Relaxed surfaces of RhSbBi (P21/c)

Miller indices refer to the conventional cell with roughly a = 6.8 Å, b = 6.7 Å, c = 6.9 Å, beta = 117.0°. A slab's termination, or an adsorbate's site, needn't be the most stable one. Unless it was free, the lattice is the bulk crystal's, which may come from another functional.

A (100) slab (8 Bi, 8 Rh and 8 Sb atoms), relaxed in r2SCAN+rVV10:
24
Lattice="6.7026 0 0 0 6.8398 0 0 0 24.7741" pbc="T T F"
Bi 4.312 1.669 7.292
Bi 5.742 5.089 7.292
Rh 6.699 2.71 8.129
Rh 3.355 6.13 8.129
Sb 0.941 0.293 8.342
Sb 2.41 3.713 8.342
Sb 4.306 0.152 10.297
Sb 5.747 3.572 10.297
Rh 6.673 1.145 10.662
Rh 3.381 4.565 10.662
Bi 2.418 2.103 11.49
Bi 0.933 5.523 11.49
Bi 5.77 1.317 13.284
Bi 4.284 4.737 13.284
Rh 3.322 2.275 14.112
Rh 0.029 5.695 14.112
Sb 0.955 3.268 14.477
Sb 2.396 6.688 14.477
Sb 4.293 3.127 16.432
Sb 5.761 6.547 16.432
Rh 3.348 0.71 16.645
Rh 0.004 4.129 16.645
Bi 0.961 1.751 17.482
Bi 2.39 5.171 17.482

A (001) slab (8 Bi, 8 Rh and 8 Sb atoms), relaxed in r2SCAN+rVV10:
24
Lattice="6.7026 0 0 0 6.7825 0 0 0 25.0983" pbc="T T F"
Bi 2.427 0.087 7.378
Sb 1.015 3.352 7.526
Rh 0.067 5.678 7.904
Rh 3.27 2.446 8.312
Sb 4.365 4.814 8.343
Bi 5.796 1.346 8.604
Bi 0.971 5.37 10.369
Sb 2.401 1.792 10.572
Rh 3.42 4.199 10.737
Rh 0.039 0.981 11.294
Sb 5.763 3.365 11.439
Bi 4.286 6.612 11.757
Bi 2.417 3.9 13.341
Sb 0.94 0.365 13.66
Rh 6.663 2.749 13.804
Rh 3.283 6.314 14.361
Sb 4.302 1.938 14.527
Bi 5.732 5.142 14.729
Bi 0.907 2.384 16.494
Rh 3.432 1.284 16.786
Sb 2.338 5.699 16.755
Rh 6.635 4.835 17.195
Sb 5.687 0.378 17.572
Bi 4.276 3.643 17.721

A (010) slab (8 Bi, 8 Rh and 8 Sb atoms), relaxed in r2SCAN+rVV10:
24
Lattice="6.7825 0 0 -3.0524 6.121 0 0 0 26.3972" pbc="T T F"
Sb 1.833 0.998 7.201
Bi 4.033 3.804 7.234
Rh 4.127 1.268 8.347
Rh -0.5 4.931 8.316
Bi -0.14 2.264 9.033
Sb 1.971 5.046 9.045
Sb 3.382 2.042 10.591
Bi -1.671 5.339 10.633
Rh 2.693 4.352 11.486
Rh 0.99 1.782 11.583
Bi 5.355 0.797 12.445
Sb 0.308 4.103 12.462
Sb 1.834 1.042 13.935
Bi 3.828 3.857 13.952
Rh -0.537 4.842 14.814
Rh 4.219 1.291 14.911
Bi -0.145 2.279 15.764
Sb 1.856 5.103 15.806
Sb 3.497 1.986 17.352
Bi -1.666 5.324 17.364
Rh 2.601 4.328 18.05
Rh 1.026 1.871 18.081
Bi 5.56 0.744 19.163
Sb 0.307 4.059 19.196

A (11-1) slab (12 Bi, 12 Rh and 12 Sb atoms), relaxed in r2SCAN+rVV10:
36
Lattice="7.168 0 0 -3.5295 8.8584 0 0 0 27.2835" pbc="T T F"
Sb -1.692 5.978 7.686
Bi 1.773 5.682 7.775
Sb 3.665 2.018 8.477
Bi -0.048 1.81 8.562
Rh 3.894 4.503 9.181
Rh 5.076 0.035 9.317
Rh 2.085 0.133 9.277
Rh -0.272 4.532 9.317
Bi 3.655 7.263 9.892
Sb -0.008 7.028 10.143
Bi 1.864 4.091 11.03
Sb 5.323 3.944 11.268
Sb 1.83 1.194 11.59
Bi 5.298 1.035 11.799
Sb 3.661 7.008 12.904
Bi -0.056 6.829 13.108
Rh 0.248 0.632 13.575
Rh 5.114 5.006 13.644
Rh 2.054 5.137 13.64
Rh 3.282 0.652 13.708
Bi 0.056 3.314 14.176
Sb 3.507 3.135 14.38
Bi 5.4 0.249 15.484
Sb 1.7 0.091 15.693
Sb 1.845 6.199 16.016
Bi -1.864 6.052 16.254
Sb 0.008 3.115 17.141
Bi 3.513 2.88 17.392
Rh 1.444 1.152 18.007
Rh 5.622 1.25 17.967
Rh 0.272 5.611 17.966
Rh 3.274 5.64 18.103
Bi 0.048 8.333 18.722
Sb 3.503 8.125 18.807
Bi -1.773 4.461 19.509
Sb 1.692 4.165 19.598
